Monoclinic Ra2BaSr3Se6 from first principles

This crystal was built from RaSr2Se3 (P-3m1; itself a constructed crystal) by replacing 25% of the Sr by Ba in an ordered pattern.

The DFT code relaxed the cell in HSE06, with the DFT code's soft PAW datasets, plane waves to 540 eV, Gaussian smearing of 0.02 eV, and energies, forces and stresses corrected to twice the k-points along each axis by r2SCAN's change. A copy was also relaxed with r2SCAN and the machine-learned potential PET-MAD-S 1.6.

Computing times, on virtual CPUs of a shared AMD EPYC server
Method | k-points | One run
HSE06 | 3×3×3 | 4.8 min on 4 CPUs
r2SCAN | 5×5×5 | 4.7 min on 2 CPUs
DD-r2SCANH | 3×3×3 | 2.8 min on 4 CPUs
PET-MAD-S 1.6 | n/a | under 1 s on 1 CPU
One run is the wall time to compute the 12-atom cell from scratch, at fixed geometry with those k-points, plus any analysis of its bands, orbitals and charges, which differs between methods. One run of DD-r2SCANH leaves out the run for its permittivity. Semilocal runs correct the energies, forces and stresses of HSE06 for a coarse k-mesh, and a single run's time leaves them out.

Spin-orbit coupling is left out of the properties listed below, though the crystal holds Ra. The HSE06 k-mesh is coarse, which can put its gap about 0.1 eV off.

The crystal is monoclinic (Cm). Its primitive cell in POSCAR format:
Ra2BaSr3Se6
1.0
-4.6044 0 0
0 7.9791 0.0003
2.3022 -3.99 -11.3168
Se Ba Sr Ra
6 1 3 2
Direct
0.7484 0.7414 0.4967
0.2461 0.2534 0.4922
0.5933 0.9238 0.1865
0.0912 0.4272 0.1824
0.4118 0.0712 0.8236
0.9093 0.5832 0.8187
0.8288 0.1621 0.6575
0.3291 0.6625 0.6582
0.1701 0.8347 0.3401
0.6692 0.3376 0.3383
0.0025 0.001 0.0049
0.5004 0.5019 0.0008

Property | HSE06 | r2SCAN | PET-MAD-S 1.6
Band gap (eV) | 2.95 | 2.52 | n/a
Formation energy (eV/atom) | −2.203 | −2.314 | −2.315
Volume per atom (Å³) | 34.65 | 34.79 | 34.71
Bulk modulus (GPa) | n/a | n/a | 39
Harmonic-mean hole mass (m_e) | n/a | 0.50 | n/a
Shear modulus (GPa) | n/a | n/a | 24

In HSE06 the gap is indirect.

At 0 K, HSE06 finds no imaginary vibration at the zone centre. Its HSE06 energy of mixing from RaSr2Se3 and RaBa2Se3 in the P-3m1 structure is +5 meV/atom.